Relaxed point defects in MgHg2S3 (Imm2)

Each is one defect in a periodic cell, named by the atoms that it adds and removes. Nearby atoms may have rearranged, and its site needn't be the most stable one. Unless it was free, the lattice is the bulk crystal's, which may come from another functional.

One Mg vacancy (Hg24Mg11S36), relaxed in r2SCAN+rVV10:
71
Lattice="0 0 11.5624 0 -12.3126 11.5624 12.3765 0 23.1248" pbc="T T T"
S 0.041 -6.126 7.321
Hg 1.787 -2.509 8.433
S 2.057 -4.183 10.182
Hg 0.162 -8.343 11.458
Hg 4.198 -3.969 11.631
S 0.564 -10.804 12.267
S 4.031 -1.884 13.025
S 0.012 -6.365 13.116
Hg 2.074 -10.258 14.293
Mg 2.062 -6.182 14.457
Hg 1.816 -2.05 14.453
Hg 6.112 -2.002 14.467
S 2.043 -8.217 15.822
S 2.04 -4.175 15.861
S 6.184 -4.135 15.874
S 2.039 -12.272 15.955
S 6.188 -0.003 16.086
Mg 0.031 -12.259 17.329
Hg 4.095 -8.207 17.359
Hg 4.127 -4.037 17.35
Mg 8.261 -0.065 17.389
Hg 0.103 -8.276 17.509
S 4.099 -10.338 18.787
S 8.233 -2.012 18.834
S 4.001 -1.933 18.815
S 0.019 -10.374 18.866
S 4.145 -6.124 18.861
Mg 2.107 -6.086 20.204
Mg 6.198 -6.149 20.191
Hg 6.121 -2.022 20.267
Hg 2.137 -10.293 20.378
S 6.28 -8.135 21.599
S 2.233 -8.036 21.599
S 6.184 -4.178 21.638
S 10.339 -0.03 21.997
S 1.697 -11.826 22.389
Hg 4.263 -8.068 23.149
Hg 8.278 -4.116 23.122
Mg 8.185 -0.013 23.08
Mg 4.052 -12.16 23.244
S 8.168 -1.985 24.527
S 4.303 -10.177 24.585
S 8.237 -6.155 24.715
S 4.13 -6.067 24.716
Hg 10.381 -2.064 25.794
Mg 10.316 -6.226 25.988
Mg 6.177 -6.142 26.04
Hg 6.287 -10.258 26.152
S 10.268 -4.176 27.323
S 10.399 -8.17 27.469
S 6.23 -8.104 27.5
S 10.319 -0.109 27.585
Hg 12.284 -4.119 28.833
Mg 4.061 -12.297 28.881
Hg 8.277 -4.062 28.91
Hg 8.313 -8.126 29.001
S 8.294 -10.334 30.29
S 12.17 -1.964 30.274
S 8.301 -6.098 30.496
Hg 6.242 -10.297 31.785
Mg 10.374 -6.197 31.793
Hg 10.266 -10.508 31.936
Hg 10.198 -1.994 32.107
S 10.408 -8.21 33.172
S 10.368 -4.255 33.251
S 6.056 -12.291 33.382
Hg 8.37 -8.088 34.645
Hg 12.331 -4.178 34.972
S 12.37 -1.892 35.904
S 8.268 -10.292 36.045
Hg 9.883 -10.331 37.908

One S vacancy (Hg24Mg12S35), relaxed in r2SCAN+rVV10:
71
Lattice="0 0 11.5624 0 -12.3126 11.5624 12.3765 0 23.1248" pbc="T T T"
S 2.072 -0.017 4.409
Hg 2.013 -2.02 8.726
S 2.016 -4.176 10.099
Mg 4.097 -0.034 11.557
S 4.155 -2.015 12.97
Mg 2.027 -6.143 14.416
Hg 2.061 -2.095 14.391
Hg 6.193 -2.081 14.547
Hg 2.492 -10.173 14.74
S 2.011 -8.077 15.931
S 2.03 -4.175 15.873
S 6.143 -4.212 15.934
Hg 4.146 -8.154 17.415
Hg 4.053 -4.167 17.432
Mg 4.115 -0.032 17.355
S 8.298 -1.935 18.657
S 4.091 -10.339 18.768
S 4.097 -2 18.79
S 4.034 -6.193 19.028
Mg 6.182 -6.179 20.224
Hg 6.255 -2.001 20.185
Hg 2.054 -10.181 20.272
Mg 1.948 -6.253 20.366
S 6.217 -4.153 21.591
S 6.18 -8.155 21.661
S 2.007 -12.273 21.848
S 6.159 -0.004 21.794
S 1.831 -8.233 21.883
Hg 4.078 -8.139 23.079
Hg 4.148 -4.127 23.073
Hg 8.238 -4.136 23.182
S 4.178 -10.325 24.501
S 8.228 -1.989 24.56
S 8.229 -6.173 24.705
S 4.107 -6.139 24.683
Hg 6.349 -10.302 25.981
Mg 6.163 -6.158 26.009
Mg 10.319 -6.175 26.001
Hg 10.283 -2.018 26.109
S 10.313 -8.256 27.275
S 6.143 -8.166 27.409
S 10.298 -4.181 27.432
S 6.183 -12.302 27.594
Mg 8.337 -12.245 28.77
Hg 8.299 -8.238 28.799
Hg 8.245 -4.18 28.98
Hg 12.349 -4.144 28.972
S 8.261 -10.331 30.29
S 12.362 -1.952 30.285
S 8.25 -6.243 30.468
S 12.339 -6.194 30.496
Hg 6.203 -10.279 31.796
Hg 10.285 -10.119 31.832
Mg 10.289 -6.194 31.846
Hg 10.302 -2.008 31.822
S 10.29 -4.151 33.198
S 10.43 -8.13 33.334
S 10.262 -12.261 33.35
Mg 12.297 -0.113 34.616
Mg 8.209 -12.31 34.695
Hg 8.293 -8.238 34.7
Hg 12.327 -4.296 34.756
Hg 12.344 -8.906 35.218
S 8.393 -10.348 36.114
S 12.331 -2.026 36.085
S 12.361 -6.32 36.239
Hg 10.976 -10.306 37.101
S 10.406 -12.119 38.937
Mg 12.367 -12.281 40.405
Hg 12.186 -8.22 40.493
S 12.365 -10.344 41.888

One interstitial H atom (HHg16Mg8S24, charge +1), loosely relaxed in r2SCAN+rVV10:
49
Lattice="8.251 0 -5.7812 -8.251 0 -5.7812 0 12.3126 0" pbc="T T T"
Hg -0.039 8.277 -11.503
H -0.099 2.967 -10.429
S -0.03 10.381 -10.125
S -0.018 6.128 -10.031
S -0.054 1.735 -9.843
Mg -2.072 6.158 -8.707
Mg 2.032 6.162 -8.702
Hg -2.111 10.24 -8.645
Hg 2.043 10.247 -8.638
Hg -2.32 2.013 -8.411
Hg 2.221 2.019 -8.443
S -2.056 8.114 -7.261
S 1.988 8.117 -7.26
S -2.1 4.217 -7.235
S 2.059 4.217 -7.237
S -6.216 0.021 -7.094
S 6.162 0.018 -7.097
S -2.116 12.242 -7.031
S 2.059 12.258 -7.038
Mg -0.028 0.009 -5.782
Hg -0.019 4.197 -5.758
Hg -4.148 8.267 -5.833
Hg 4.08 8.273 -5.844
Mg -4.184 12.308 -5.756
Mg 4.131 12.305 -5.76
Hg -4.135 4.207 -5.661
Hg 4.088 4.201 -5.661
Hg -0.039 8.216 -5.701
S -4.179 2.008 -4.383
S -0.043 2.019 -4.412
S 4.114 2.001 -4.384
S -4.161 10.338 -4.352
S 4.093 10.337 -4.353
S -0.027 10.361 -4.356
S -0.019 6.175 -4.161
S -4.179 6.253 -4.219
S 4.147 6.257 -4.232
Mg 2.1 6.212 -2.954
Hg -2.088 1.984 -2.917
Hg 2.003 1.963 -2.944
Mg -2.132 6.201 -2.939
Hg -2.09 10.284 -2.869
Hg 2.024 10.279 -2.855
S 2.168 4.179 -1.58
S -2.179 4.186 -1.546
S -2.071 8.149 -1.484
S 2.01 8.141 -1.477
Hg 0.012 4.695 -0.555
Mg -0.029 12.305 -0.049

One interstitial H atom (HHg16Mg8S24, charge -1), relaxed in r2SCAN+rVV10:
49
Lattice="8.251 0 -5.7812 -8.251 0 -5.7812 0 12.3126 0" pbc="T T T"
Hg -0.023 4.083 -11.508
Hg -0.03 8.148 -11.506
S -0.184 10.223 -10.078
S -0.094 2.023 -10.043
S 0.001 6.12 -9.952
Hg 2.06 10.575 -8.867
Mg -2.089 6.156 -8.704
Hg 2.034 2.054 -8.626
Mg 2.043 6.213 -8.624
Hg -2.154 1.939 -8.512
Hg -2.183 10.351 -8.488
S 2.039 8.279 -7.356
S -2.121 4.193 -7.268
S -2.099 8.098 -7.259
S 2.034 4.229 -7.221
S 2.045 0.048 -6.992
S -2.269 0.001 -6.907
S 6.36 0.003 -6.909
Hg -0.06 4.165 -5.769
Hg 4.122 4.167 -5.773
Hg 0.026 8.185 -5.838
Hg 4.045 8.17 -5.836
Mg -0.081 12.31 -5.779
Mg 4.172 12.31 -5.782
Hg -4.166 4.088 -5.744
Hg -4.141 8.125 -5.733
Mg -7.902 12.279 -5.542
Mg -4.51 12.273 -5.533
H -6.22 12.219 -4.506
S -0.09 2.01 -4.403
S 4.158 2.01 -4.405
S -0.056 10.305 -4.399
S 4.148 10.301 -4.408
S -4.09 2.033 -4.269
S -3.96 10.208 -4.312
S -4.162 6.112 -4.165
S -0.002 6.19 -4.204
S 4.087 6.185 -4.196
Hg 2.033 2.062 -3.013
Hg 2.048 10.242 -2.988
Mg -2.07 6.155 -2.922
Mg 2.039 6.163 -2.863
Hg -2.043 1.944 -2.733
Hg -1.984 10.341 -2.698
S 2.05 0.007 -1.53
S -2.057 4.193 -1.483
S 2.03 4.151 -1.487
S -2.07 8.093 -1.469
S 2.038 8.155 -1.462

One interstitial Li atom (Hg32LiMg16S48, charge +1), relaxed in r2SCAN+rVV10:
97
Lattice="8.251 0 -11.5624 8.251 0 11.5624 8.251 -12.3126 0" pbc="T T T"
S 12.374 -6.088 -9.952
Hg 14.44 -10.296 -8.658
Li 12.368 -3.971 -8.673
Hg 10.164 -1.894 -8.655
S 14.44 -8.16 -7.256
S 10.354 -4.16 -7.306
S 14.44 -12.31 -7.086
S 18.562 -12.262 -7.073
Mg 16.493 -12.29 -5.778
Hg 12.371 -8.231 -5.773
Hg 16.505 -8.208 -5.757
Hg 8.219 -4.12 -5.751
Hg 12.374 -4.141 -5.617
S 12.373 -10.348 -4.362
S 8.27 -1.977 -4.392
S 12.373 -1.955 -4.365
S 16.499 -10.328 -4.348
S 8.27 -6.155 -4.223
S 12.376 -6.207 -4.19
S 16.482 -6.152 -4.224
Hg 10.317 -10.294 -2.856
Hg 14.426 -10.294 -2.855
Hg 18.572 -10.26 -2.864
Mg 10.309 -6.167 -2.891
Mg 14.444 -6.167 -2.891
Hg 6.194 -2 -2.907
Hg 10.305 -2.013 -2.852
Hg 14.441 -2.013 -2.853
S 10.316 -8.145 -1.481
S 14.427 -8.145 -1.481
S 18.556 -8.107 -1.479
S 6.238 -4.166 -1.521
S 10.322 -4.173 -1.498
S 14.426 -4.173 -1.498
S 18.571 -12.294 -1.312
S 22.683 -12.294 -1.311
S 2.071 -0.018 -1.298
S 6.177 -0.019 -1.297
Hg 4.123 -4.133 -0.179
Mg 16.506 -12.298 -0.03
Mg 20.627 -12.289 -0.009
Hg 8.258 -8.2 0.013
Hg 12.371 -8.201 0.028
Hg 16.486 -8.201 0.01
Hg 20.623 -8.195 -0.01
Hg 8.277 -4.151 0.014
Hg 12.374 -4.13 0.023
Hg 16.469 -4.149 0.014
Mg 4.124 -0.043 0.012
S 12.374 -10.359 1.4
S 8.248 -10.336 1.404
S 16.499 -10.335 1.402
S 20.625 -10.302 1.408
S 4.116 -2.043 1.447
S 8.301 -1.984 1.368
S 12.372 -1.971 1.388
S 16.446 -1.984 1.37
S 8.265 -6.166 1.575
S 12.375 -6.16 1.574
S 16.484 -6.167 1.573
Hg 18.556 -10.297 2.902
Hg 10.313 -10.238 2.888
Hg 14.434 -10.24 2.889
Mg 6.239 -6.207 2.891
Mg 10.323 -6.158 2.876
Mg 14.428 -6.158 2.875
Mg 18.509 -6.209 2.889
Hg 10.345 -2.023 2.924
Hg 14.397 -2.022 2.923
Hg 6.318 -1.892 2.889
S 18.555 -8.161 4.305
S 10.308 -8.126 4.302
S 14.437 -8.126 4.301
S 6.141 -4.156 4.253
S 10.304 -4.175 4.286
S 14.443 -4.175 4.285
S 14.44 -12.266 4.486
S 18.563 -12.31 4.475
Mg 12.377 -12.296 5.779
Mg 16.509 -12.292 5.781
Hg 12.373 -8.184 5.795
Hg 16.489 -8.21 5.804
Hg 8.27 -4.118 5.807
Hg 12.372 -4.13 5.794
Mg 12.376 0 5.771
S 12.375 -10.319 7.19
S 16.5 -10.33 7.212
S 8.226 -1.977 7.17
S 12.373 -1.987 7.177
S 12.376 -6.152 7.357
Mg 10.301 -6.155 8.63
Mg 14.451 -6.156 8.631
Hg 14.428 -10.26 8.7
Hg 10.299 -2 8.656
S 10.259 -4.166 10.041
S 14.441 -8.108 10.085
Mg 16.497 -12.298 11.534

One interstitial Na atom (Hg32Mg16NaS48, charge +1), relaxed in r2SCAN+rVV10:
97
Lattice="8.251 0 -11.5624 8.251 0 11.5624 8.251 -12.3126 0" pbc="T T T"
S 12.378 -6.148 -9.981
Hg 9.987 -1.989 -8.943
Hg 14.439 -10.267 -8.699
Mg 10.327 -6.099 -8.678
S 14.474 -8.116 -7.308
S 10.385 -4.082 -7.296
Na 12.376 -2.117 -7.307
S 14.457 -12.275 -7.096
S 10.385 -0.066 -7.111
Hg 12.376 -8.368 -5.917
Mg 16.549 -12.31 -5.825
Hg 16.515 -8.173 -5.761
Hg 8.304 -4.113 -5.806
Hg 12.367 -4.426 -5.56
S 12.375 -1.981 -4.472
S 12.377 -10.363 -4.357
S 16.508 -10.331 -4.403
S 8.256 -1.97 -4.403
S 8.25 -6.134 -4.221
S 16.507 -6.132 -4.222
S 12.379 -6.394 -4.139
Hg 10.293 -10.28 -2.874
Hg 14.458 -10.279 -2.872
Mg 10.286 -6.194 -2.888
Mg 14.472 -6.191 -2.888
Mg 6.191 -6.127 -2.908
Hg 6.198 -1.997 -2.903
Hg 10.333 -1.986 -2.927
Hg 14.414 -1.988 -2.927
Hg 18.519 -10.204 -2.849
S 10.38 -4.158 -1.57
S 14.375 -4.157 -1.567
S 10.282 -8.153 -1.457
S 14.467 -8.15 -1.457
S 18.539 -8.083 -1.457
S 6.165 -4.142 -1.495
S 18.599 -12.279 -1.373
S 22.658 -12.281 -1.373
S 10.31 -12.309 -1.303
S 14.446 -12.308 -1.302
Mg 16.541 -12.282 -0.075
Hg 8.298 -4.258 -0.137
Hg 16.456 -4.258 -0.134
Mg 20.629 -12.288 -0.04
Hg 12.374 -8.193 -0.002
Hg 20.626 -8.17 -0.009
Hg 4.123 -4.111 0.047
Hg 12.375 -4.135 0.024
Mg 4.127 -0.012 -0.01
Hg 8.245 -8.2 0.088
Hg 16.503 -8.2 0.088
S 8.489 -2.016 1.237
S 16.263 -2.016 1.236
S 8.273 -10.364 1.414
S 16.48 -10.362 1.415
S 12.377 -10.337 1.393
S 20.628 -10.315 1.38
S 12.374 -1.967 1.355
S 4.122 -1.96 1.47
S 12.378 -6.16 1.565
S 8.245 -6.127 1.589
S 16.511 -6.129 1.59
Hg 6.506 -2.006 2.609
Hg 10.344 -10.315 2.921
Hg 14.409 -10.321 2.925
Hg 18.565 -10.264 2.862
Mg 14.438 -6.15 2.863
Mg 6.178 -6.1 2.884
Mg 10.318 -6.15 2.862
Hg 10.42 -2.016 2.989
Hg 14.328 -2.018 2.987
S 10.303 -8.141 4.262
S 14.448 -8.143 4.26
S 18.529 -8.115 4.256
S 10.307 -4.183 4.299
S 14.446 -4.183 4.299
S 6.113 -4.085 4.267
S 6.12 -0.072 4.449
S 18.551 -12.273 4.466
Mg 16.457 -12.31 5.736
Hg 12.375 -8.1 5.725
Hg 16.485 -8.174 5.8
Hg 8.195 -4.112 5.752
Hg 12.376 -4.127 5.809
Mg 12.378 0 5.758
Mg 12.38 -12.101 5.921
S 16.494 -10.332 7.16
S 8.242 -1.97 7.158
S 12.375 -1.973 7.171
S 12.375 -10.161 7.262
S 12.378 -6.145 7.367
Hg 14.48 -10.207 8.712
Mg 10.315 -6.128 8.653
Hg 10.298 -1.996 8.658
S 14.463 -8.084 10.105
S 10.335 -4.142 10.066
Mg 16.466 -12.283 11.485

One interstitial Be atom (BeHg16Mg8S24, charge +2), relaxed in r2SCAN+rVV10:
49
Lattice="8.251 0 -5.7812 -8.251 0 -5.7812 0 12.3126 0" pbc="T T T"
Hg 0.176 8.135 -11.387
S -0.089 10.333 -10.228
S -0.064 1.93 -10.093
S -0.035 6.092 -10.019
Hg 2.008 2.108 -8.67
Mg -2.057 6.14 -8.679
Mg 2.015 6.135 -8.708
Hg -2.13 2.058 -8.586
Be 4.128 8.172 -8.641
Hg 1.843 10.437 -8.641
Hg -2.084 10.469 -8.631
S -1.958 8.195 -7.379
S 2.336 8.193 -7.427
S 2.077 4.2 -7.269
S -2.02 4.21 -7.2
S 2.066 0.064 -7.107
S 6.192 0.072 -7.103
S -6.128 0.042 -6.991
S -2.112 0.034 -6.987
Hg -4.126 8.139 -6.126
Hg -4.124 3.738 -5.967
Mg 0.013 0.03 -5.817
Mg 4.128 0.006 -5.822
Hg 4.127 4.044 -5.786
Hg 0.073 3.988 -5.742
Hg 8.184 3.99 -5.735
Hg -0.214 8.146 -5.594
Mg -4.121 12.126 -5.603
Hg 4.123 8.166 -5.46
S 4.119 1.958 -4.355
S 0.09 10.335 -4.44
S -4.133 1.9 -4.306
S 0.046 1.933 -4.311
S 4.12 10.385 -4.349
S 0.053 6.095 -4.248
S 4.133 6.059 -4.17
S -4.123 10.045 -4.23
S -4.114 6.433 -4.134
Hg -2.035 2.118 -2.885
Mg -1.993 6.139 -2.929
Mg 2.07 6.146 -2.899
Hg -1.852 10.445 -2.856
Hg 2.106 2.067 -2.81
Hg 2.077 10.461 -2.834
S -2.316 8.194 -1.638
S 1.953 8.192 -1.586
S -2.069 4.209 -1.485
S 2.022 4.216 -1.42
Mg -0.002 0.03 -0.039

One interstitial Be atom (BeHg16Mg8S24), loosely relaxed in r2SCAN+rVV10:
49
Lattice="8.251 0 -5.7812 -8.251 0 -5.7812 0 12.3126 0" pbc="T T T"
Hg 0.028 8.52 -11.426
S -0.058 2.025 -10.282
S -0.093 6.224 -10.171
S 0.482 10.465 -9.977
Mg 1.932 6.089 -8.873
Hg 1.966 2.09 -8.786
Mg -2.037 6.279 -8.737
Hg -1.641 10.415 -8.719
Hg -1.98 2.117 -8.617
Hg 3.198 10.305 -7.707
S 1.601 8.029 -7.461
S -2.233 8.257 -7.373
S 1.992 4.238 -7.294
S -2.068 4.298 -7.307
S -6.21 4.116 -7.199
S -6.163 12.243 -7.236
S 6.267 0.001 -7.087
S -2.047 0.076 -7.124
S 6.162 8.344 -7.13
S 2.017 0.331 -7.037
Be 4.766 9.521 -6.257
Mg -4.138 0.054 -5.891
Hg 4.042 3.773 -5.875
Hg 8.113 4.165 -5.867
Mg -0.008 0.103 -5.817
Hg 3.089 7.198 -5.832
Hg -4.28 8.333 -5.773
Mg -8.152 12.257 -5.791
Mg 4.114 12.306 -5.823
Hg -0.051 4.139 -5.747
Hg -4.083 4.196 -5.741
Hg -0.383 8.054 -5.741
S 0.156 10.314 -4.552
S -4.082 10.435 -4.467
S -4.153 2.023 -4.429
S 4.452 10.255 -4.404
S 4.153 1.893 -4.289
S -0.073 2.04 -4.335
S -4.168 6.263 -4.229
S 4.054 5.907 -4.112
S -0.099 6.162 -4.098
Hg -1.912 10.461 -3.149
Hg 2.194 10.213 -3.034
Hg -2.151 2.018 -2.853
Hg 2.006 2.038 -2.886
Mg 1.976 6.084 -2.787
Mg -2.186 6.33 -2.812
S -2.201 4.247 -1.551
S 1.989 8.154 -1.559

One interstitial Be atom (BeHg16Mg8S24, charge +1, atomic moments summing to 0.6 μB), loosely relaxed in r2SCAN+rVV10:
49
Lattice="8.251 0 -5.7812 -8.251 0 -5.7812 0 12.3126 0" pbc="T T T"
Hg -0.011 8.484 -11.422
S -0.056 1.982 -10.223
S -0.08 6.232 -10.141
S 0.45 10.446 -9.983
Mg 1.962 6.13 -8.85
Hg 2.013 2.127 -8.808
Hg -1.706 10.405 -8.783
Mg -2.047 6.263 -8.736
Hg -1.956 2.144 -8.535
Hg 2.991 10.379 -7.996
S 1.718 8.106 -7.405
S -2.266 8.27 -7.4
S 1.986 4.241 -7.296
S -2.044 4.317 -7.26
S -6.243 4.108 -7.152
S 6.088 8.377 -7.178
S -6.16 12.254 -7.219
S -2.057 0.028 -7.141
S 6.247 0.01 -7.087
S 2.103 0.284 -7.044
Be 4.724 9.544 -6.363
Mg -4.134 0.042 -5.874
Mg 0.007 0.072 -5.863
Hg 4.052 3.737 -5.923
Hg 8.09 4.122 -5.778
Hg -4.091 4.167 -5.757
Hg 3.121 7.193 -5.757
Hg -0.438 8.081 -5.77
Hg -4.302 8.247 -5.768
Mg -8.16 12.256 -5.791
Mg 4.158 0.069 -5.74
Hg -0.033 4.152 -5.698
S 0.186 10.305 -4.585
S 4.343 10.213 -4.528
S -4.008 10.386 -4.465
S -4.117 2.001 -4.416
S -0.044 2.003 -4.367
S 4.173 1.949 -4.229
S -4.151 6.229 -4.221
S 4.053 5.848 -4.08
S -0.071 6.205 -4.12
Hg -1.82 10.534 -3.148
Hg 2.129 10.217 -2.953
Hg -2.101 2.064 -2.862
Hg 1.996 2.064 -2.869
Mg 1.975 6.063 -2.763
Mg -2.159 6.328 -2.828
S -2.166 4.259 -1.538
S 1.959 8.144 -1.533

One interstitial Ag atom (AgHg16Mg8S24, charge +1), relaxed in r2SCAN+rVV10:
49
Lattice="8.251 0 -5.7812 -8.251 0 -5.7812 0 12.3126 0" pbc="T T T"
Hg -0.007 4.084 -11.539
Hg 0.12 8.156 -11.408
S -0.035 10.343 -10.167
S 0.001 1.966 -10.144
S 0.004 6.105 -9.972
Hg -2.064 2.046 -8.662
Mg -2.057 6.148 -8.686
Mg 2.045 6.102 -8.662
Hg 2.041 2.054 -8.648
Hg -2.086 10.333 -8.628
Hg 1.942 10.388 -8.621
S -2.038 4.182 -7.267
S -2.028 8.149 -7.298
S 2.067 4.157 -7.235
S 1.982 8.116 -7.223
S -6.186 0.028 -7.091
S -2.054 0.028 -7.09
S 2.075 0.033 -7.069
S 6.187 0.032 -7.068
Hg -4.124 3.982 -5.87
Hg -4.131 8.161 -5.921
Mg 0 0.012 -5.798
Mg 4.131 0.004 -5.776
Mg -4.12 0.054 -5.82
Hg 0.004 4.083 -5.755
Hg 4.126 4.084 -5.753
Hg -0.122 8.153 -5.635
Hg 4.122 8.165 -5.637
S -0.014 1.964 -4.363
S 4.12 1.968 -4.352
S 0.036 10.339 -4.389
S 4.124 10.337 -4.368
S -4.125 10.384 -4.419
S -4.134 1.979 -4.346
S -4.12 6.089 -4.231
S 0.007 6.106 -4.192
S 4.13 6.114 -4.188
Hg 2.045 2.048 -2.882
Hg -2.065 2.051 -2.87
Mg -2.034 6.105 -2.878
Mg 2.066 6.146 -2.905
Ag -4.119 8.325 -2.892
Hg 2.079 10.332 -2.846
Hg -1.943 10.39 -2.843
S -2.066 4.155 -1.457
S 2.04 4.182 -1.484
S 2.023 8.147 -1.518
S -1.979 8.118 -1.437
Mg 0.012 0.014 -0.017

One interstitial Ag atom (AgHg16Mg8S24, charge -1), relaxed in r2SCAN+rVV10:
49
Lattice="8.251 0 -5.7812 -8.251 0 -5.7812 0 12.3126 0" pbc="T T T"
Hg -0.004 4.102 -11.549
Hg 0.093 8.14 -11.451
S -0.16 10.36 -10.25
S -0.013 1.981 -10.142
S 0.009 6.098 -9.954
Hg -2.081 2.051 -8.652
Hg 2.054 2.056 -8.658
Mg 2.057 6.136 -8.66
Hg 1.791 10.418 -8.734
Mg -2.028 6.117 -8.648
Hg -2.133 10.314 -8.577
Ag 4.122 9.121 -8.045
S 2.078 4.175 -7.255
S -2.061 8.118 -7.298
S -2.051 4.167 -7.232
S 1.944 8.078 -7.244
S -6.201 0.049 -7.071
S -2.053 0.041 -7.065
S 2.075 0.048 -7.081
S 6.178 0.051 -7.091
Mg -4.128 0.072 -5.812
Mg 0.019 0.059 -5.811
Hg 4.137 4.032 -5.781
Hg 0.022 4.101 -5.763
Hg -4.13 8.199 -5.808
Mg 4.128 12.276 -5.798
Hg -4.12 4.172 -5.74
Hg -0.1 8.144 -5.675
Hg 4.118 7.998 -5.514
S -4.108 10.377 -4.484
S 0.171 10.362 -4.469
S 4.118 1.92 -4.369
S -4.14 2.013 -4.385
S -0.01 1.98 -4.357
S 4.132 10.305 -4.393
S -0.008 6.101 -4.176
S -4.125 6.201 -4.17
S 4.124 5.973 -4.084
Hg -2.09 2.061 -2.884
Hg 2.062 2.059 -2.88
Mg -2.056 6.144 -2.881
Mg 2.028 6.124 -2.869
Hg -1.774 10.417 -2.946
Hg 2.145 10.319 -2.797
S -2.064 4.178 -1.48
S 2.068 4.17 -1.459
S -1.951 8.083 -1.46
S 2.052 8.124 -1.515
Mg -0.019 0.059 -0.032

One interstitial Cl atom (ClHg16Mg8S24, charge -1), loosely relaxed in r2SCAN+rVV10:
49
Lattice="8.251 0 -5.7812 -8.251 0 -5.7812 0 12.3126 0" pbc="T T T"
S -0.103 10.433 -10.375
S 0.075 2.03 -10.327
S 0.164 6.095 -9.948
Hg 2.082 11.061 -9.292
Hg -1.965 2.082 -8.833
Hg 2.088 2.17 -8.754
Hg -1.999 10.239 -8.635
Mg -1.797 6.094 -8.54
Cl 2.189 8.543 -8.539
Mg 2.092 6.222 -8.336
S 2.094 0.043 -7.163
S -1.923 0.055 -7.231
S 6.119 0.057 -7.223
S -1.921 4.067 -7.228
S 2.088 4.052 -7.173
S 6.101 4.081 -7.182
S -2.101 8.136 -7.229
S -6.163 12.288 -7.149
Mg -4.007 0.112 -6.02
Hg -4.115 4.208 -5.956
S 2.08 7.017 -5.828
Hg -0.087 8.141 -5.811
Hg 4.252 8.16 -5.762
Mg 0.053 12.268 -5.832
Mg 4.137 12.273 -5.836
Hg -8.116 8.11 -5.713
Hg 0.036 4.139 -5.577
Hg 4.114 4.118 -5.551
Hg -4.276 8.11 -5.621
S -3.97 10.462 -4.623
S -4.136 2.023 -4.533
S 0.039 1.881 -4.357
S 0.009 10.311 -4.397
S 4.189 10.33 -4.384
S 4.109 1.87 -4.337
S -4.233 6.038 -4.179
S -0.29 6.023 -3.986
S 4.459 6.032 -3.995
Mg 2.082 6.273 -3.355
Hg -2.107 2.119 -3.015
Hg 2.095 10.229 -2.929
Hg -2.066 10.277 -2.898
Hg 2.054 2.086 -2.792
Mg -2.283 6.085 -2.751
S 2.089 4.332 -1.668
S 2.092 8.069 -1.59
S -2.018 8.158 -1.472
Mg -0.058 0.086 -0.211
Hg 0.059 4.243 -0.147

One interstitial Cl atom (ClHg16Mg8S24, charge +1), relaxed in r2SCAN+rVV10:
49
Lattice="8.251 0 -5.7812 -8.251 0 -5.7812 0 12.3126 0" pbc="T T T"
Hg -0.054 8.286 -11.46
Hg -0.259 4.26 -11.372
Mg -0.207 12.244 -11.32
S 0.175 2.017 -10.167
S -0.051 6.236 -9.857
S -0.046 10.287 -9.927
Mg -2.124 6.14 -8.606
Mg 2.036 6.105 -8.597
Hg 2.158 10.285 -8.626
Hg 2.17 1.951 -8.522
Hg -1.55 1.916 -8.38
Hg -2.056 10.153 -8.389
S -2.162 4.116 -7.265
S 1.994 4.113 -7.176
S 6.049 4.063 -7.17
S 2.067 8.123 -7.229
S -2.157 8.022 -7.083
S -6.201 8.134 -7.114
S -6.301 4.349 -6.987
S 6.155 12.176 -7.04
S 2.111 12.266 -6.97
S -1.949 12.24 -6.943
Cl -6.466 11.837 -6.76
Mg -4.217 0.095 -6.063
Hg -0.144 4.282 -5.775
Hg 4.161 8.04 -5.804
Hg -0.002 8.154 -5.77
Mg 4.141 12.198 -5.653
Hg -4.119 4.056 -5.637
Hg 3.961 4.137 -5.613
Mg 0.1 12.275 -5.622
Hg -4.187 8.212 -5.515
S -4.164 1.879 -4.395
S 4.629 1.91 -4.365
S -0.225 2.047 -4.409
S -4.113 10.468 -4.408
S 4.29 10.146 -4.348
S -0.007 10.266 -4.29
S -4.156 6.101 -4.11
S 4.053 6.134 -4.089
S -0.016 6.162 -4.111
Hg 2.153 9.805 -3.177
S 3.376 0.917 -3.003
Hg -2.13 10.179 -2.858
Hg -2.198 1.884 -2.75
Hg 1.505 2.588 -2.795
Mg -2.087 6.041 -2.83
Mg 2.009 6.189 -2.768
S -2.03 8.052 -1.47

One interstitial Cl atom (ClHg16Mg8S24, charge +3), loosely relaxed in r2SCAN+rVV10:
49
Lattice="8.251 0 -5.7812 -8.251 0 -5.7812 0 12.3126 0" pbc="T T T"
Hg 0.041 3.963 -11.527
S -0.095 10.353 -10.233
S -0.085 1.924 -10.104
S -0.003 6.094 -10.03
Hg 2.024 2.082 -8.739
Mg -2.033 6.088 -8.683
Mg 2.067 6.155 -8.726
Hg 1.929 10.372 -8.747
Hg -2.146 2.131 -8.633
Hg -2.022 10.496 -8.559
Cl 4.474 8.745 -7.639
S -1.979 8.186 -7.391
S 2.02 4.193 -7.315
S 2.091 8.189 -7.264
S 2.105 0.018 -7.202
S -6.179 4.15 -7.201
S -2.083 4.197 -7.211
S 6.196 12.236 -7.175
S -6.242 0.201 -7.106
S -2.048 0.116 -7.028
S 6.023 7.69 -6.904
Hg 4.116 3.899 -6.022
Mg -4.181 0.124 -5.873
Mg 0.094 0.051 -5.885
Hg -4.031 8.144 -5.874
Mg 4.134 12.3 -5.914
Hg -0.007 4.028 -5.799
Hg -4.127 4.1 -5.704
Hg -0.167 8.135 -5.647
Hg -7.886 8.173 -5.527
S -4.253 10.362 -4.574
Hg 4.033 8.2 -4.516
S 0.106 10.345 -4.472
S 0.019 1.95 -4.393
S 4.144 1.936 -4.439
S -4.115 1.99 -4.342
S -4.124 6.21 -4.251
S 0.025 6.111 -4.241
S 4.063 10.523 -4.215
S 4.092 5.88 -4.145
Hg -2.086 10.857 -3.461
Hg 2.093 2.188 -2.996
Mg -2.064 5.987 -3.001
Hg -2.029 2.025 -2.905
Mg 2.012 6.068 -2.842
Hg 1.905 10.462 -2.654
S 2.071 8.166 -1.562
S -1.99 4.113 -1.5
Mg -0.031 0.049 -0.063
